Relaxed surfaces of Li3MoO4 (I-42m)

Miller indices refer to the conventional cell with roughly a = 8.3 Å, c = 8.4 Å. A slab's termination, or an adsorbate's site, needn't be the most stable one. Unless it was free, the lattice is the bulk crystal's, which may come from another functional.

A (001) slab (36 Li, 12 Mo and 48 O atoms), relaxed in r2SCAN+U:
96
Lattice="8.0826 0 0 0 8.0826 0 0 0 26.2267" pbc="T T F"
O 7.165 0.917 7.213
O 0.931 7.151 7.211
Li 2.874 2.861 7.276
Li 5.222 5.206 7.276
O 2.825 0.929 7.54
O 0.942 2.811 7.538
O 7.154 5.257 7.538
O 5.271 7.138 7.539
Li 4.923 0.94 7.587
Li 7.142 3.161 7.586
Li 0.955 4.906 7.585
Li 3.173 7.127 7.587
O 5.04 3.043 7.652
O 3.056 5.025 7.652
Mo 0.951 0.937 7.885
Mo 7.145 7.13 7.885
Mo 5.026 3.056 9.452
Mo 3.071 5.012 9.452
O 0.993 0.979 9.703
O 5.015 1.161 9.721
O 6.921 3.068 9.723
O 1.175 5 9.723
O 3.081 6.907 9.721
O 7.103 7.088 9.703
Li 3.092 0.889 9.825
Li 0.902 3.078 9.825
Li 7.195 4.99 9.824
Li 5.004 7.18 9.826
O 3.066 3.052 9.992
O 5.03 5.016 9.993
Li 6.961 1.12 10.088
Li 1.135 6.947 10.089
Li 1.126 1.112 11.684
O 5.021 3.06 11.741
O 3.073 5.007 11.741
Li 6.968 6.954 11.684
Li 4.992 0.888 11.94
Li 7.191 3.089 11.936
Li 0.905 4.979 11.937
Li 3.103 7.18 11.94
O 3.078 1.163 12.004
O 1.177 3.063 12.005
O 6.918 5.004 12.006
O 5.018 6.904 12.004
O 7.091 0.99 12.069
O 1.004 7.078 12.069
Mo 3.064 3.05 12.275
Mo 5.031 5.017 12.274
Mo 7.105 0.976 13.889
Mo 0.99 7.091 13.889
O 3.05 3.036 14.095
O 5.045 5.032 14.095
Li 3.152 0.937 14.227
O 5.218 0.962 14.159
O 7.118 2.863 14.159
Li 0.951 3.135 14.226
Li 7.144 4.931 14.223
O 0.977 5.205 14.159
O 2.877 7.105 14.159
Li 4.943 7.13 14.225
O 0.98 0.966 14.423
O 7.115 7.101 14.422
Li 5.167 2.912 14.479
Li 2.927 5.154 14.479
Li 2.919 2.906 16.076
Li 5.175 5.161 16.074
O 7.106 0.974 16.171
O 0.988 7.093 16.171
Li 4.943 0.949 16.34
Li 7.132 3.14 16.337
Li 0.961 4.928 16.337
Li 3.15 7.119 16.342
O 2.879 0.96 16.442
O 0.972 2.866 16.44
O 7.122 5.202 16.442
O 5.215 7.108 16.444
O 5.036 3.048 16.461
O 3.06 5.02 16.461
Mo 0.983 0.97 16.711
Mo 7.111 7.097 16.712
Mo 4.992 3.089 18.279
Mo 3.102 4.977 18.279
O 0.997 0.985 18.511
O 7.098 7.083 18.512
Li 3.097 0.879 18.577
O 4.984 1.215 18.625
Li 0.882 3.085 18.577
O 6.865 3.099 18.626
O 1.229 4.969 18.627
Li 7.22 4.982 18.58
O 3.111 6.852 18.621
Li 4.993 7.209 18.576
Li 6.916 1.166 18.889
O 3.119 3.104 18.942
Li 1.179 6.901 18.886
O 4.967 4.953 18.961

A (103) slab (60 Li, 20 Mo and 80 O atoms), relaxed in r2SCAN+U:
160
Lattice="8.0826 0 0 4.0413 12.903 0 0 0 29.7878" pbc="T T F"
O 5.207 7.99 7.421
Li 5.178 5.948 7.679
Li 7.062 7.746 7.68
O 7.237 5.929 7.924
Li 9.182 5.911 8.061
O 3.079 6.118 8.102
O 8.992 4.045 8.342
O 5.278 4.242 8.669
O 5.027 10.563 8.668
Li 3.289 4.265 8.824
Mo 7.134 4.365 9.005
Mo 4.978 8.759 8.99
O 7.13 2.387 9.079
Li 6.801 10.667 9.103
O 7.005 8.834 9.272
O 2.822 2.515 9.382
Li 4.967 2.488 9.378
O 3.044 8.922 9.574
Mo 0.948 2.615 9.677
Mo 3.085 6.9 9.703
Li 9.017 8.81 9.719
Li 2.871 0.668 9.842
O 9.238 6.975 9.892
O 0.92 0.749 9.964
Li 7.093 0.543 10.144
O 5.021 0.599 10.166
O 5.029 7.12 10.243
Li 7.175 7.115 10.207
Li 4.817 11.706 10.211
O 7.1 5.079 10.676
O 3.081 5.226 10.705
Li 9.257 11.491 10.775
O 7.081 11.644 10.758
Li 4.996 5.065 10.886
O 11.158 11.473 10.93
Li 9.223 5.359 11.021
O 5.027 9.533 11.197
O 9.053 3.213 11.392
Li 7.16 9.603 11.45
O 9.258 9.654 11.437
O 5.002 3.071 11.466
Li 3.081 3.371 11.46
Mo 3.099 9.754 11.699
Li 6.95 3.226 11.786
Mo 5.001 1.208 11.868
O 3.056 7.721 11.914
O 6.898 1.283 12.12
O 6.924 7.811 12.138
Li 0.869 1.288 12.234
Li 8.996 7.87 12.19
O 3.03 1.373 12.352
Mo 5.015 7.894 12.375
Li 6.968 5.872 12.518
Mo 7.048 12.243 12.501
Li 3.092 5.758 12.754
O 5.017 6.025 12.788
O 5.201 12.375 12.832
Li 11.245 12.382 12.812
O 9.071 5.902 12.92
O 9.031 12.402 12.979
Li 9.194 3.77 13.286
Li 4.971 4.086 13.445
O 11.13 10.337 13.43
O 7.087 10.555 13.375
O 3.059 3.824 13.608
O 7.08 4.016 13.587
Li 9.022 10.349 13.588
Li 5.148 10.628 13.763
O 5.001 1.943 13.986
O 5.041 8.504 14.094
Li 7.175 1.989 14.192
O 9.033 8.365 14.24
Li 7.115 8.632 14.164
O 1.156 2.04 14.262
Mo 3.041 2.139 14.491
Li 2.914 8.529 14.513
O 3.069 0.112 14.632
Mo 9.061 6.498 14.638
Li 0.876 0.204 14.849
O 6.896 0.198 14.882
O 2.854 6.582 14.906
Li 4.918 6.576 14.939
Mo 5.02 0.282 15.149
O 7.111 6.668 15.156
Mo 7.082 4.641 15.296
Li 10.996 11.154 15.274
O 5.197 4.74 15.525
O 9.033 11.318 15.548
Li 3.133 4.791 15.596
Li 7.115 11.051 15.623
O 5.041 11.179 15.694
O 9.042 4.838 15.802
Li 5.148 9.055 16.024
O 3.039 2.764 16.201
O 7.1 2.956 16.18
Li 9.022 9.334 16.2
Li 0.929 2.694 16.343
O 7.087 9.128 16.413
O 3.047 9.346 16.358
Li 5.153 3.01 16.502
O 9.031 7.281 16.809
O 5.03 0.879 16.868
O 0.976 0.755 17
Li 7.134 1.022 17.033
Li 3.162 7.301 16.976
O 5.201 7.308 16.955
Li 2.926 0.908 17.27
Mo 7.048 7.44 17.287
O 7.072 5.407 17.436
Mo 5.015 11.789 17.413
Li 4.91 5.493 17.554
Li 8.996 11.813 17.598
O 6.924 11.872 17.649
O 2.857 5.498 17.668
Mo 9.042 5.572 17.92
O 11.139 11.962 17.874
Li 2.908 3.554 18.002
Mo 11.182 9.929 18.088
Li 7.122 3.409 18.328
O 9.044 3.709 18.322
Li 7.16 10.081 18.338
O 5.012 3.567 18.396
O 9.258 10.029 18.35
O 5.027 10.15 18.591
Li 5.181 1.421 18.767
Li 0.955 1.715 18.902
O 3.075 8.21 18.857
O 7.081 8.039 19.03
Li 9.257 8.192 19.013
O 7.122 1.554 19.082
O 3.059 1.701 19.111
O 5.029 12.563 19.545
Li 3.051 6.237 19.644
O 9.063 6.181 19.622
Li 4.817 7.977 19.577
Li 7.175 12.568 19.581
O 4.962 6.031 19.824
Li 6.912 6.112 19.946
O 9.238 12.708 19.895
Mo 4.99 4.165 20.11
Li 9.017 10.873 20.069
Mo 11.167 12.783 20.084
O 11.127 10.761 20.214
O 6.863 4.265 20.405
Li 9.009 4.292 20.41
O 7.005 10.849 20.516
O 3.089 4.393 20.709
Li 6.801 9.016 20.685
Mo 3.093 2.415 20.782
Mo 4.978 10.924 20.798
Li 7.33 2.515 20.963
O 1.236 2.538 21.119
O 5.027 9.12 21.12
O 4.951 2.735 21.446
O 7.12 0.662 21.686
Li 5.14 0.869 21.727
O 3.196 0.851 21.864
Li 1.137 0.832 22.109
Li 7.062 11.937 22.108
O 5.207 11.693 22.367
